Relaxed structures from a DFT study of CCHCHCC adsorbed on Mo(110)

They can include metastable forms and reference structures, such as a clean host or a free molecule. Learned potentials proposed many of the starting structures, and made any amorphous part.

A slab (C5H2Mo64), relaxed in rev-vdW-DF2 with the first 32 atoms held:
71
Lattice="10.9074 0 0 -3.6358 10.2836 0 0 0 22.5" pbc="T T F"
Mo 0 0 6
Mo 2.727 0 6
Mo 5.454 0 6
Mo 8.181 0 6
Mo -0.909 2.571 6
Mo 1.818 2.571 6
Mo 4.545 2.571 6
Mo 7.272 2.571 6
Mo -1.818 5.142 6
Mo 0.909 5.142 6
Mo 3.636 5.142 6
Mo 6.363 5.142 6
Mo -2.727 7.713 6
Mo 0 7.713 6
Mo 2.727 7.713 6
Mo 5.454 7.713 6
Mo 0.909 1.285 8.226
Mo 3.636 1.285 8.226
Mo 6.363 1.285 8.226
Mo 9.089 1.285 8.226
Mo 0 3.856 8.226
Mo 2.727 3.856 8.226
Mo 5.454 3.856 8.226
Mo 8.181 3.856 8.226
Mo -0.909 6.427 8.226
Mo 1.818 6.427 8.226
Mo 4.545 6.427 8.226
Mo 7.272 6.427 8.226
Mo -1.818 8.998 8.226
Mo 0.909 8.998 8.226
Mo 3.636 8.998 8.226
Mo 6.363 8.998 8.226
Mo -0.9 2.595 10.438
Mo 1.812 2.575 10.442
Mo -0.007 7.686 10.431
Mo 2.695 7.693 10.443
Mo -0.001 0.006 10.463
Mo 8.175 0.011 10.476
Mo 4.559 2.57 10.475
Mo 7.287 2.568 10.467
Mo 0.911 5.139 10.462
Mo 3.639 5.142 10.459
Mo 6.364 5.141 10.457
Mo 9.083 5.136 10.467
Mo -2.722 7.708 10.458
Mo 5.45 7.715 10.473
Mo -0.901 10.268 10.466
Mo 1.82 10.27 10.495
Mo 0.901 1.284 12.606
Mo 9.129 1.304 12.62
Mo 3.508 1.356 12.624
Mo -0.003 3.838 12.587
Mo 2.711 3.87 12.602
Mo 5.451 3.882 12.608
Mo 8.178 3.882 12.597
Mo -0.871 6.448 12.591
Mo 4.558 6.408 12.598
Mo 7.291 6.413 12.611
Mo 1.828 6.473 12.597
Mo 3.693 8.942 12.628
Mo -1.801 9.001 12.595
Mo 6.479 8.93 12.71
Mo 0.939 9.028 12.707
Mo 6.336 1.342 12.774
C 4.798 0.299 13.979
C 5.208 9.864 13.957
C 7.638 0.211 14.189
C 5.478 1.026 14.998
C 6.883 0.99 15.112
H 4.93 1.719 15.647
H 7.393 1.649 15.822

A slab (C5H2Mo64), relaxed in rev-vdW-DF2 with the first 32 atoms held:
71
Lattice="10.9074 0 0 -3.6358 10.2836 0 0 0 22.5" pbc="T T F"
Mo 0 0 6
Mo 2.727 0 6
Mo 5.454 0 6
Mo 8.181 0 6
Mo -0.909 2.571 6
Mo 1.818 2.571 6
Mo 4.545 2.571 6
Mo 7.272 2.571 6
Mo -1.818 5.142 6
Mo 0.909 5.142 6
Mo 3.636 5.142 6
Mo 6.363 5.142 6
Mo -2.727 7.713 6
Mo 0 7.713 6
Mo 2.727 7.713 6
Mo 5.454 7.713 6
Mo 0.909 1.285 8.226
Mo 3.636 1.285 8.226
Mo 6.363 1.285 8.226
Mo 9.089 1.285 8.226
Mo 0 3.856 8.226
Mo 2.727 3.856 8.226
Mo 5.454 3.856 8.226
Mo 8.181 3.856 8.226
Mo -0.909 6.427 8.226
Mo 1.818 6.427 8.226
Mo 4.545 6.427 8.226
Mo 7.272 6.427 8.226
Mo -1.818 8.998 8.226
Mo 0.909 8.998 8.226
Mo 3.636 8.998 8.226
Mo 6.363 8.998 8.226
Mo 2.72 0.014 10.436
Mo 8.205 0.008 10.431
Mo 1.822 2.569 10.447
Mo 0.916 5.114 10.427
Mo 6.336 5.142 10.435
Mo 9.055 5.122 10.447
Mo 5.481 0.018 10.462
Mo -0.904 2.57 10.461
Mo 4.542 2.576 10.456
Mo 7.27 2.569 10.473
Mo 3.626 5.154 10.47
Mo -2.712 7.702 10.483
Mo 0.011 7.711 10.475
Mo 2.723 7.725 10.488
Mo 5.454 7.717 10.498
Mo -3.631 10.28 10.465
Mo 9.083 1.25 12.607
Mo 0.915 1.283 12.607
Mo 3.606 1.349 12.599
Mo 6.361 1.284 12.574
Mo 0.033 3.821 12.598
Mo 2.733 3.859 12.617
Mo 5.472 3.913 12.606
Mo 8.178 3.857 12.568
Mo -0.783 6.321 12.574
Mo 4.64 6.397 12.632
Mo 6.279 9.049 12.62
Mo 0.822 9.079 12.63
Mo 1.901 6.372 12.727
Mo 7.345 6.493 12.742
Mo 3.594 8.957 12.728
Mo -1.803 9.062 12.679
C -2.174 7.351 13.957
C 2.176 8.163 13.991
C -0.851 7.762 14.234
C 0.168 6.973 14.878
C 1.59 7.223 14.881
H -0.186 6.184 15.553
H 2.181 6.692 15.637

A slab (C5H2Mo64), relaxed in rev-vdW-DF2 with the first 32 atoms held:
71
Lattice="10.9074 0 0 -3.6358 10.2836 0 0 0 22.5" pbc="T T F"
Mo 0 0 6
Mo 2.727 0 6
Mo 5.454 0 6
Mo 8.181 0 6
Mo -0.909 2.571 6
Mo 1.818 2.571 6
Mo 4.545 2.571 6
Mo 7.272 2.571 6
Mo -1.818 5.142 6
Mo 0.909 5.142 6
Mo 3.636 5.142 6
Mo 6.363 5.142 6
Mo -2.727 7.713 6
Mo 0 7.713 6
Mo 2.727 7.713 6
Mo 5.454 7.713 6
Mo 0.909 1.285 8.226
Mo 3.636 1.285 8.226
Mo 6.363 1.285 8.226
Mo 9.089 1.285 8.226
Mo 0 3.856 8.226
Mo 2.727 3.856 8.226
Mo 5.454 3.856 8.226
Mo 8.181 3.856 8.226
Mo -0.909 6.427 8.226
Mo 1.818 6.427 8.226
Mo 4.545 6.427 8.226
Mo 7.272 6.427 8.226
Mo -1.818 8.998 8.226
Mo 0.909 8.998 8.226
Mo 3.636 8.998 8.226
Mo 6.363 8.998 8.226
Mo 2.76 7.758 10.401
Mo 7.258 10.249 10.435
Mo 5.455 0.013 10.45
Mo 8.187 0.008 10.454
Mo 9.987 2.544 10.452
Mo 1.799 2.585 10.508
Mo 4.514 2.598 10.494
Mo 7.26 2.575 10.457
Mo -1.801 5.124 10.486
Mo 0.925 5.133 10.468
Mo 6.362 5.138 10.462
Mo 3.637 5.177 10.453
Mo -2.711 7.695 10.462
Mo 0.018 7.71 10.462
Mo 5.468 7.707 10.466
Mo -0.918 10.278 10.461
Mo 0.892 1.189 12.605
Mo 6.391 1.284 12.62
Mo 9.038 1.257 12.589
Mo 5.435 3.85 12.592
Mo 8.123 3.851 12.622
Mo -0.872 6.425 12.627
Mo 4.553 6.406 12.598
Mo 7.275 6.413 12.6
Mo 1.894 6.573 12.618
Mo -1.787 8.955 12.599
Mo 0.917 9.025 12.604
Mo 3.646 8.995 12.58
Mo 6.384 8.989 12.584
Mo 3.717 1.229 12.69
Mo -0.159 3.737 12.776
Mo 2.564 3.933 12.779
C 0.892 5.344 13.858
C 2.431 2.024 13.997
C 1.318 2.771 14.243
C 0.175 4.747 14.936
C 0.348 3.363 15.113
H -0.55 5.304 15.542
H -0.234 2.768 15.821

A slab (C5H2Mo64), relaxed in rev-vdW-DF2 with the first 32 atoms held:
71
Lattice="10.9074 0 0 -3.6358 10.2836 0 0 0 22.5" pbc="T T F"
Mo 0 0 6
Mo 2.727 0 6
Mo 5.454 0 6
Mo 8.181 0 6
Mo -0.909 2.571 6
Mo 1.818 2.571 6
Mo 4.545 2.571 6
Mo 7.272 2.571 6
Mo -1.818 5.142 6
Mo 0.909 5.142 6
Mo 3.636 5.142 6
Mo 6.363 5.142 6
Mo -2.727 7.713 6
Mo 0 7.713 6
Mo 2.727 7.713 6
Mo 5.454 7.713 6
Mo 0.909 1.285 8.226
Mo 3.636 1.285 8.226
Mo 6.363 1.285 8.226
Mo 9.089 1.285 8.226
Mo 0 3.856 8.226
Mo 2.727 3.856 8.226
Mo 5.454 3.856 8.226
Mo 8.181 3.856 8.226
Mo -0.909 6.427 8.226
Mo 1.818 6.427 8.226
Mo 4.545 6.427 8.226
Mo 7.272 6.427 8.226
Mo -1.818 8.998 8.226
Mo 0.909 8.998 8.226
Mo 3.636 8.998 8.226
Mo 6.363 8.998 8.226
Mo 7.237 2.536 10.445
Mo -0.889 2.558 10.436
Mo 0.935 5.173 10.438
Mo 4.524 10.242 10.411
Mo 2.707 0.013 10.481
Mo 10.901 0.005 10.477
Mo 1.801 2.588 10.49
Mo 4.517 2.57 10.452
Mo -1.788 5.146 10.471
Mo 3.659 5.127 10.479
Mo 6.375 5.123 10.487
Mo -2.723 7.718 10.451
Mo 0.002 7.736 10.463
Mo 2.729 7.706 10.458
Mo 5.458 7.708 10.456
Mo 1.805 10.275 10.47
Mo 8.307 3.64 12.536
Mo 3.634 1.338 12.603
Mo 6.344 1.265 12.563
Mo 2.786 3.889 12.638
Mo 1.84 6.441 12.592
Mo 4.498 6.488 12.609
Mo -1.838 9.014 12.606
Mo 0.867 8.973 12.587
Mo 3.643 8.998 12.598
Mo 6.379 8.976 12.615
Mo 9.091 1.178 12.665
Mo 0.877 1.318 12.675
Mo 0.168 3.964 12.749
Mo -0.982 6.359 12.671
Mo 7.245 6.482 12.659
Mo 5.587 3.955 12.785
C 9.853 2.61 13.911
C 7.094 4.736 13.961
C 8.421 5.224 14.066
C -1.196 4.955 14.743
C -0.676 3.605 14.86
H -0.807 5.69 15.46
H 0.028 3.398 15.675

A slab (C5H2Mo64), relaxed in rev-vdW-DF2 with the first 32 atoms held:
71
Lattice="10.9074 0 0 -3.6358 10.2836 0 0 0 22.5" pbc="T T F"
Mo 0 0 6
Mo 2.727 0 6
Mo 5.454 0 6
Mo 8.181 0 6
Mo -0.909 2.571 6
Mo 1.818 2.571 6
Mo 4.545 2.571 6
Mo 7.272 2.571 6
Mo -1.818 5.142 6
Mo 0.909 5.142 6
Mo 3.636 5.142 6
Mo 6.363 5.142 6
Mo -2.727 7.713 6
Mo 0 7.713 6
Mo 2.727 7.713 6
Mo 5.454 7.713 6
Mo 0.909 1.285 8.226
Mo 3.636 1.285 8.226
Mo 6.363 1.285 8.226
Mo 9.089 1.285 8.226
Mo 0 3.856 8.226
Mo 2.727 3.856 8.226
Mo 5.454 3.856 8.226
Mo 8.181 3.856 8.226
Mo -0.909 6.427 8.226
Mo 1.818 6.427 8.226
Mo 4.545 6.427 8.226
Mo 7.272 6.427 8.226
Mo -1.818 8.998 8.226
Mo 0.909 8.998 8.226
Mo 3.636 8.998 8.226
Mo 6.363 8.998 8.226
Mo 10.005 2.533 10.41
Mo 7.238 2.555 10.448
Mo 2.742 7.727 10.43
Mo 5.445 7.719 10.445
Mo -3.632 10.279 10.449
Mo 1.82 2.576 10.47
Mo 4.521 2.575 10.457
Mo -1.807 5.128 10.475
Mo 0.902 5.148 10.485
Mo 3.634 5.139 10.504
Mo 6.362 5.131 10.479
Mo -2.722 7.715 10.456
Mo 0.019 7.715 10.474
Mo -0.91 10.282 10.468
Mo 1.816 10.281 10.476
Mo 4.545 10.278 10.454
Mo 0.94 1.278 12.62
Mo 6.382 1.286 12.572
Mo 9.14 1.276 12.595
Mo 3.653 1.355 12.605
Mo 8.341 3.744 12.605
Mo 4.467 6.49 12.625
Mo 7.163 6.515 12.605
Mo -1.831 9.03 12.6
Mo 0.9 8.982 12.585
Mo 3.629 8.976 12.606
Mo 6.353 9.022 12.61
Mo 0.073 3.792 12.65
Mo 2.807 3.854 12.68
Mo 1.818 6.433 12.668
Mo -1.019 6.455 12.746
Mo 5.552 3.958 12.761
C 6.999 4.824 13.958
C 0.472 5.331 13.952
C 8.338 5.227 14.156
C -1.72 5.989 15.025
C -0.298 6.005 14.956
H 0.194 6.716 15.632
H -2.195 6.667 15.743
